Relaxed surfaces of Ge11Si6 (I-4)

Miller indices refer to the conventional cell with roughly a = 16.3 Å, c = 5.6 Å. A slab's termination, or an adsorbate's site, needn't be the most stable one. Unless it was free, the lattice is the bulk crystal's, which may come from another functional.

A (110) slab with H added as an adsorbate (44 Ge, 1 H and 24 Si atoms, net moment 1 μB), relaxed in r2SCAN with the first 47 atoms held:
69
Lattice="5.5845 0 0 0 23.0214 0 0 0 25.4107" pbc="T T F"
Ge 2.537 2.36 6.219
Ge 0.454 14.899 6.215
Ge 4.637 9.271 6.301
Ge 0.918 0.415 6.456
Ge 3.261 18.957 6.744
Ge 0.736 7.386 6.795
Ge 1.57 21.004 6.829
Ge 5.398 5.125 6.869
Ge 2.43 16.618 7.041
Ge 4.255 0.984 7.455
Ge 1.119 12.941 7.569
Si 2.891 8.1 7.67
Si 5.387 19.673 7.892
Si 4.324 15.324 7.987
Si 1.451 3.676 8.066
Ge 0.058 10.689 8.157
Ge 2.878 22.287 8.592
Ge 4.161 6.339 8.731
Ge 1.31 18.027 8.846
Si 2.974 13.6 8.939
Si 0.052 2.106 9.137
Si 1.492 9.097 9.324
Si 4.21 20.638 9.677
Si 2.786 4.657 9.774
Si 5.555 16.245 9.767
Ge 4.242 11.801 9.892
Ge 1.412 0.417 10.187
Si 0.037 7.435 10.339
Si 2.786 18.986 10.525
Ge 1.475 14.568 10.625
Ge 4.266 3.086 10.842
Ge 2.844 10.099 11.013
Ge 0.061 21.707 11.286
Ge 1.417 5.755 11.455
Ge 4.172 17.266 11.455
Ge 0.061 12.825 11.625
Ge 2.844 1.411 11.898
Ge 4.266 8.425 12.069
Ge 1.475 19.964 12.285
Si 2.786 15.546 12.386
Si 0.037 4.076 12.571
Ge 1.412 11.093 12.724
Ge 4.242 22.731 13.019
Si 2.786 6.854 13.136
Si 5.555 18.287 13.143
Si 4.21 13.894 13.233
Si 1.492 2.414 13.587
Si 0.033 9.42 13.767
Ge 1.292 16.548 14.016
Si 3.011 20.9 13.982
Ge 4.138 5.177 14.163
Ge 2.893 12.237 14.318
Ge 0.129 0.724 14.742
Si 1.532 7.956 14.845
Si 4.316 19.146 14.929
Si 5.419 14.869 15.012
Si 3.014 3.331 15.229
Ge 1.136 21.473 15.349
Ge 4.327 10.576 15.462
Ge 0.128 6.167 15.785
Ge 2.487 17.725 15.817
Ge 1.68 13.64 16.058
Ge 0.881 3.89 16.163
Ge 0.993 11.264 16.44
Ge 3.513 15.482 16.509
Ge 4.701 2.113 16.607
Ge 2.564 9.262 16.746
Ge 0.528 19.485 16.692
H 3.942 15.307 17.982

A (110) slab with H added as an adsorbate (44 Ge, 1 H and 24 Si atoms, net moment 1 μB), relaxed in r2SCAN with the first 47 atoms held:
69
Lattice="5.5845 0 0 0 23.0214 0 0 0 25.4107" pbc="T T F"
Ge 2.537 2.36 6.219
Ge 0.454 14.899 6.215
Ge 4.637 9.271 6.301
Ge 0.918 0.415 6.456
Ge 3.261 18.957 6.744
Ge 0.736 7.386 6.795
Ge 1.57 21.004 6.829
Ge 5.398 5.125 6.869
Ge 2.43 16.618 7.041
Ge 4.255 0.984 7.455
Ge 1.119 12.941 7.569
Si 2.891 8.1 7.67
Si 5.387 19.673 7.892
Si 4.324 15.324 7.987
Si 1.451 3.676 8.066
Ge 0.058 10.689 8.157
Ge 2.878 22.287 8.592
Ge 4.161 6.339 8.731
Ge 1.31 18.027 8.846
Si 2.974 13.6 8.939
Si 0.052 2.106 9.137
Si 1.492 9.097 9.324
Si 4.21 20.638 9.677
Si 2.786 4.657 9.774
Si 5.555 16.245 9.767
Ge 4.242 11.801 9.892
Ge 1.412 0.417 10.187
Si 0.037 7.435 10.339
Si 2.786 18.986 10.525
Ge 1.475 14.568 10.625
Ge 4.266 3.086 10.842
Ge 2.844 10.099 11.013
Ge 0.061 21.707 11.286
Ge 1.417 5.755 11.455
Ge 4.172 17.266 11.455
Ge 0.061 12.825 11.625
Ge 2.844 1.411 11.898
Ge 4.266 8.425 12.069
Ge 1.475 19.964 12.285
Si 2.786 15.546 12.386
Si 0.037 4.076 12.571
Ge 1.412 11.093 12.724
Ge 4.242 22.731 13.019
Si 2.786 6.854 13.136
Si 5.555 18.287 13.143
Si 4.21 13.894 13.233
Si 1.492 2.414 13.587
Si 0.033 9.421 13.768
Si 2.982 20.926 13.973
Ge 1.299 16.499 14.07
Ge 4.166 5.176 14.191
Ge 2.888 12.252 14.298
Ge 0.067 0.81 14.752
Si 1.405 7.817 14.834
Si 4.32 19.196 14.927
Si 5.353 14.875 15.029
Si 2.9 3.406 15.239
Ge 1.125 21.577 15.344
Ge 4.357 10.628 15.458
Ge 2.433 17.89 15.874
Ge 1.517 13.467 15.98
Ge 0.751 4.112 16.112
Ge 5.395 6.366 16.073
Ge 3.202 15.524 16.199
Ge 2.435 9.393 16.406
Ge 4.649 2.236 16.601
Ge 0.459 19.617 16.693
Ge 0.726 11.239 16.962
H 2.765 8.741 17.759

A (110) slab with H added as an adsorbate (44 Ge, 1 H and 24 Si atoms, net moment 1 μB), relaxed in r2SCAN with the first 47 atoms held:
69
Lattice="5.5845 0 0 0 23.0214 0 0 0 25.4107" pbc="T T F"
Ge 2.537 2.36 6.219
Ge 0.454 14.899 6.215
Ge 4.637 9.271 6.301
Ge 0.918 0.415 6.456
Ge 3.261 18.957 6.744
Ge 0.736 7.386 6.795
Ge 1.57 21.004 6.829
Ge 5.398 5.125 6.869
Ge 2.43 16.618 7.041
Ge 4.255 0.984 7.455
Ge 1.119 12.941 7.569
Si 2.891 8.1 7.67
Si 5.387 19.673 7.892
Si 4.324 15.324 7.987
Si 1.451 3.676 8.066
Ge 0.058 10.689 8.157
Ge 2.878 22.287 8.592
Ge 4.161 6.339 8.731
Ge 1.31 18.027 8.846
Si 2.974 13.6 8.939
Si 0.052 2.106 9.137
Si 1.492 9.097 9.324
Si 4.21 20.638 9.677
Si 2.786 4.657 9.774
Si 5.555 16.245 9.767
Ge 4.242 11.801 9.892
Ge 1.412 0.417 10.187
Si 0.037 7.435 10.339
Si 2.786 18.986 10.525
Ge 1.475 14.568 10.625
Ge 4.266 3.086 10.842
Ge 2.844 10.099 11.013
Ge 0.061 21.707 11.286
Ge 1.417 5.755 11.455
Ge 4.172 17.266 11.455
Ge 0.061 12.825 11.625
Ge 2.844 1.411 11.898
Ge 4.266 8.425 12.069
Ge 1.475 19.964 12.285
Si 2.786 15.546 12.386
Si 0.037 4.076 12.571
Ge 1.412 11.093 12.724
Ge 4.242 22.731 13.019
Si 2.786 6.854 13.136
Si 5.555 18.287 13.143
Si 4.21 13.894 13.233
Si 1.492 2.414 13.587
Si 0.027 9.416 13.766
Ge 1.35 16.577 14.007
Si 3.017 20.894 13.981
Ge 4.134 5.174 14.163
Ge 2.91 12.248 14.347
Ge 0.135 0.721 14.736
Si 1.516 7.945 14.843
Si 0.037 14.782 14.868
Si 4.282 19.116 14.944
Si 3.009 3.33 15.23
Ge 1.142 21.479 15.329
Ge 4.3 10.542 15.465
Ge 0.121 6.16 15.787
H 4.634 15.429 15.94
Ge 2.432 17.728 15.886
Ge 1.707 13.598 16.142
Ge 0.87 3.882 16.159
Ge 0.945 11.225 16.417
Ge 4.697 2.102 16.602
Ge 0.518 19.498 16.645
Ge 2.527 9.251 16.743
Ge 3.252 15.584 17.176

A (110) slab with H added as an adsorbate (44 Ge, 1 H and 24 Si atoms, net moment 1 μB), relaxed in r2SCAN with the first 47 atoms held:
69
Lattice="5.5845 0 0 0 23.0214 0 0 0 25.4107" pbc="T T F"
Ge 2.537 2.36 6.219
Ge 0.454 14.899 6.215
Ge 4.637 9.271 6.301
Ge 0.918 0.415 6.456
Ge 3.261 18.957 6.744
Ge 0.736 7.386 6.795
Ge 1.57 21.004 6.829
Ge 5.398 5.125 6.869
Ge 2.43 16.618 7.041
Ge 4.255 0.984 7.455
Ge 1.119 12.941 7.569
Si 2.891 8.1 7.67
Si 5.387 19.673 7.892
Si 4.324 15.324 7.987
Si 1.451 3.676 8.066
Ge 0.058 10.689 8.157
Ge 2.878 22.287 8.592
Ge 4.161 6.339 8.731
Ge 1.31 18.027 8.846
Si 2.974 13.6 8.939
Si 0.052 2.106 9.137
Si 1.492 9.097 9.324
Si 4.21 20.638 9.677
Si 2.786 4.657 9.774
Si 5.555 16.245 9.767
Ge 4.242 11.801 9.892
Ge 1.412 0.417 10.187
Si 0.037 7.435 10.339
Si 2.786 18.986 10.525
Ge 1.475 14.568 10.625
Ge 4.266 3.086 10.842
Ge 2.844 10.099 11.013
Ge 0.061 21.707 11.286
Ge 1.417 5.755 11.455
Ge 4.172 17.266 11.455
Ge 0.061 12.825 11.625
Ge 2.844 1.411 11.898
Ge 4.266 8.425 12.069
Ge 1.475 19.964 12.285
Si 2.786 15.546 12.386
Si 0.037 4.076 12.571
Ge 1.412 11.093 12.724
Ge 4.242 22.731 13.019
Si 2.786 6.854 13.136
Si 5.555 18.287 13.143
Si 4.21 13.894 13.233
Si 1.492 2.414 13.587
Si 0.019 9.414 13.767
Ge 1.32 16.54 14.035
Si 3.013 20.915 13.97
Ge 4.118 5.161 14.159
Ge 2.895 12.247 14.312
Ge 0.134 0.717 14.736
Si 1.479 7.909 14.836
Si 4.328 19.182 14.913
Si 5.337 14.975 15.035
Si 2.999 3.323 15.236
Ge 1.152 21.48 15.353
Ge 4.211 10.488 15.46
Ge 0.09 6.138 15.787
Ge 2.544 17.747 15.822
Ge 1.4 13.4 15.928
Ge 0.859 3.869 16.164
Ge 0.831 11.039 16.479
Ge 4.689 2.095 16.6
Ge 0.571 19.475 16.663
Ge 2.503 9.136 16.758
H 2.524 14.312 16.804
Ge 3.776 15.741 16.909

A (110) slab (44 Ge and 24 Si atoms), relaxed in r2SCAN with the first 47 atoms held:
68
Lattice="5.5845 0 0 0 23.0214 0 0 0 25.4107" pbc="T T F"
Ge 2.537 2.36 6.219
Ge 0.454 14.899 6.215
Ge 4.637 9.271 6.301
Ge 0.918 0.415 6.456
Ge 3.261 18.957 6.744
Ge 0.736 7.386 6.795
Ge 1.57 21.004 6.829
Ge 5.398 5.125 6.869
Ge 2.43 16.618 7.041
Ge 4.255 0.984 7.455
Ge 1.119 12.941 7.569
Si 2.891 8.1 7.67
Si 5.387 19.673 7.892
Si 4.324 15.324 7.987
Si 1.451 3.676 8.066
Ge 0.058 10.689 8.157
Ge 2.878 22.287 8.592
Ge 4.161 6.339 8.731
Ge 1.31 18.027 8.846
Si 2.974 13.6 8.939
Si 0.052 2.106 9.137
Si 1.492 9.097 9.324
Si 4.21 20.638 9.677
Si 2.786 4.657 9.774
Si 5.555 16.245 9.767
Ge 4.242 11.801 9.892
Ge 1.412 0.417 10.187
Si 0.037 7.435 10.339
Si 2.786 18.986 10.525
Ge 1.475 14.568 10.625
Ge 4.266 3.086 10.842
Ge 2.844 10.099 11.013
Ge 0.061 21.707 11.286
Ge 1.417 5.755 11.455
Ge 4.172 17.266 11.455
Ge 0.061 12.825 11.625
Ge 2.844 1.411 11.898
Ge 4.266 8.425 12.069
Ge 1.475 19.964 12.285
Si 2.786 15.546 12.386
Si 0.037 4.076 12.571
Ge 1.412 11.093 12.724
Ge 4.242 22.731 13.019
Si 2.786 6.854 13.136
Si 5.555 18.287 13.143
Si 4.21 13.894 13.233
Si 1.492 2.414 13.587
Si 0.052 9.406 13.772
Si 2.977 20.931 13.973
Ge 1.31 16.507 14.066
Ge 4.166 5.176 14.185
Ge 2.881 12.239 14.319
Ge 0.058 0.82 14.754
Si 1.461 7.845 14.849
Si 4.331 19.212 14.925
Si 5.387 14.862 15.016
Si 2.89 3.417 15.239
Ge 1.12 21.589 15.345
Ge 4.272 10.535 15.46
Ge 2.433 17.915 15.862
Ge 5.401 6.398 16.045
Ge 0.739 4.134 16.115
Ge 1.576 13.536 16.07
Ge 3.27 15.575 16.171
Ge 0.933 11.109 16.458
Ge 4.642 2.254 16.599
Ge 2.552 9.156 16.7
Ge 0.46 19.631 16.702

A (110) slab (44 Ge and 24 Si atoms), relaxed in HSE06+D4 with the first 47 atoms held:
68
Lattice="5.5845 0 0 0 23.0214 0 0 0 25.4107" pbc="T T F"
Ge 2.537 2.36 6.219
Ge 0.454 14.899 6.215
Ge 4.637 9.271 6.301
Ge 0.918 0.415 6.456
Ge 3.261 18.957 6.744
Ge 0.736 7.386 6.795
Ge 1.57 21.004 6.829
Ge 5.398 5.125 6.869
Ge 2.43 16.618 7.041
Ge 4.255 0.984 7.455
Ge 1.119 12.941 7.569
Si 2.891 8.1 7.67
Si 5.387 19.673 7.892
Si 4.324 15.324 7.987
Si 1.451 3.676 8.066
Ge 0.058 10.689 8.157
Ge 2.878 22.287 8.592
Ge 4.161 6.339 8.731
Ge 1.31 18.027 8.846
Si 2.974 13.6 8.939
Si 0.052 2.106 9.137
Si 1.492 9.097 9.324
Si 4.21 20.638 9.677
Si 2.786 4.657 9.774
Si 5.555 16.245 9.767
Ge 4.242 11.801 9.892
Ge 1.412 0.417 10.187
Si 0.037 7.435 10.339
Si 2.786 18.986 10.525
Ge 1.475 14.568 10.625
Ge 4.266 3.086 10.842
Ge 2.844 10.099 11.013
Ge 0.061 21.707 11.286
Ge 1.417 5.755 11.455
Ge 4.172 17.266 11.455
Ge 0.061 12.825 11.625
Ge 2.844 1.411 11.898
Ge 4.266 8.425 12.069
Ge 1.475 19.964 12.285
Si 2.786 15.546 12.386
Si 0.037 4.076 12.571
Ge 1.412 11.093 12.724
Ge 4.242 22.731 13.019
Si 2.786 6.854 13.136
Si 5.555 18.287 13.143
Si 4.21 13.894 13.233
Si 1.492 2.414 13.587
Si 0.065 9.398 13.749
Ge 1.295 16.5 14.031
Si 2.975 20.928 13.954
Ge 4.158 5.177 14.158
Ge 2.891 12.241 14.291
Ge 0.039 0.854 14.74
Si 1.455 7.834 14.825
Si 4.304 19.2 14.895
Si 5.418 14.837 14.992
Si 2.886 3.431 15.215
Ge 1.098 21.625 15.279
Ge 4.256 10.513 15.41
Ge 2.444 17.87 15.851
Ge 5.361 6.436 16.023
Ge 0.731 4.177 16.093
Ge 1.595 13.512 16.056
Ge 3.291 15.539 16.107
Ge 0.931 11.057 16.398
Ge 4.621 2.269 16.609
Ge 2.576 9.112 16.677
Ge 0.384 19.71 16.683

A (110) slab with H added as an adsorbate (44 Ge, 1 H and 24 Si atoms, net moment 1 μB), relaxed in HSE06+D4 with the first 47 atoms held:
69
Lattice="5.5845 0 0 0 23.0214 0 0 0 25.4107" pbc="T T F"
Ge 2.537 2.36 6.219
Ge 0.454 14.899 6.215
Ge 4.637 9.271 6.301
Ge 0.918 0.415 6.456
Ge 3.261 18.957 6.744
Ge 0.736 7.386 6.795
Ge 1.57 21.004 6.829
Ge 5.398 5.125 6.869
Ge 2.43 16.618 7.041
Ge 4.255 0.984 7.455
Ge 1.119 12.941 7.569
Si 2.891 8.1 7.67
Si 5.387 19.673 7.892
Si 4.324 15.324 7.987
Si 1.451 3.676 8.066
Ge 0.058 10.689 8.157
Ge 2.878 22.287 8.592
Ge 4.161 6.339 8.731
Ge 1.31 18.027 8.846
Si 2.974 13.6 8.939
Si 0.052 2.106 9.137
Si 1.492 9.097 9.324
Si 4.21 20.638 9.677
Si 2.786 4.657 9.774
Si 5.555 16.245 9.767
Ge 4.242 11.801 9.892
Ge 1.412 0.417 10.187
Si 0.037 7.435 10.339
Si 2.786 18.986 10.525
Ge 1.475 14.568 10.625
Ge 4.266 3.086 10.842
Ge 2.844 10.099 11.013
Ge 0.061 21.707 11.286
Ge 1.417 5.755 11.455
Ge 4.172 17.266 11.455
Ge 0.061 12.825 11.625
Ge 2.844 1.411 11.898
Ge 4.266 8.425 12.069
Ge 1.475 19.964 12.285
Si 2.786 15.546 12.386
Si 0.037 4.076 12.571
Ge 1.412 11.093 12.724
Ge 4.242 22.731 13.019
Si 2.786 6.854 13.136
Si 5.555 18.287 13.143
Si 4.21 13.894 13.233
Si 1.492 2.414 13.587
Si 0.036 9.422 13.748
Ge 1.283 16.537 13.997
Si 3.014 20.896 13.962
Ge 4.125 5.172 14.139
Ge 2.903 12.235 14.286
Ge 0.131 0.734 14.72
Si 1.545 7.981 14.821
Si 4.297 19.139 14.904
Si 5.422 14.86 14.992
Si 3.028 3.322 15.208
Ge 1.135 21.495 15.304
Ge 4.32 10.57 15.425
Ge 0.154 6.169 15.71
Ge 2.491 17.7 15.794
Ge 1.684 13.631 16.018
Ge 0.884 3.888 16.126
Ge 0.986 11.26 16.399
Ge 3.519 15.454 16.483
Ge 4.695 2.093 16.609
Ge 2.578 9.254 16.739
Ge 0.456 19.555 16.691
H 3.942 15.265 17.961
